Relaxed point defects in TiNbC2 (R-3m)

Each is one defect in a periodic cell, named by the atoms that it adds and removes. Nearby atoms may have rearranged, and its site needn't be the most stable one. Unless it was free, the lattice is the bulk crystal's, which may come from another functional.

One interstitial H atom (C26HNb13Ti13), relaxed in r2SCAN with the lattice free:
53
Lattice="-4.6868 -4.5099 5.0897 -6.249 1.8039 -5.0897 -9.3736 -9.0197 -5.0897" pbc="T T T"
C -14.049 -6.308 -8.929
Nb -14.063 -8.116 -7.618
Nb -12.504 -5.411 -7.622
Nb -10.934 -2.715 -7.622
C -17.18 -9.92 -6.328
C -12.504 -7.214 -6.323
C -10.936 -4.511 -6.321
C -9.372 -1.813 -6.323
Ti -20.219 -11.671 -5.065
Ti -15.637 -9.023 -5.079
Ti -12.59 -8.972 -5.065
Ti -14.069 -6.304 -5.079
Ti -10.94 -6.317 -5.082
Ti -9.378 -3.623 -5.079
Ti -7.807 -1.009 -5.065
C -15.623 -10.822 -3.836
C -14.071 -8.113 -3.84
C -10.935 -8.117 -3.837
C -12.497 -5.411 -3.832
C -9.369 -5.415 -3.836
C -10.937 -2.709 -3.832
C -7.81 -2.721 -3.84
C -6.246 -0.002 -3.837
Nb -10.918 -4.521 -2.555
Nb -14.069 -9.93 -2.53
Nb -10.935 -9.923 -2.541
Nb -12.499 -7.222 -2.528
Nb -9.374 -7.206 -2.53
Nb -7.805 -4.507 -2.533
Nb -9.368 -1.805 -2.528
Nb -6.238 -1.81 -2.53
C -14.052 -11.725 -1.236
C -12.497 -9.027 -1.239
C -9.378 -9.019 -1.239
C -10.936 -6.323 -1.236
C -7.81 -6.315 -1.231
C -9.367 -3.605 -1.234
C -6.249 -3.61 -1.231
C -4.692 -0.899 -1.236
H -1.561 -0.904 -0.145
Ti -12.491 -10.811 0.01
Ti -10.926 -8.132 0.01
Ti -9.372 -5.408 0.008
Ti -6.248 -5.413 0.005
Ti -7.796 -2.705 0.011
Ti -4.682 -2.711 0.008
C -10.935 -9.923 1.253
C -9.376 -7.22 1.253
C -7.809 -4.512 1.257
C -3.125 -1.807 1.252
Nb -7.827 -6.325 2.535
Nb -6.249 -3.59 2.535
C -6.248 -5.413 3.814
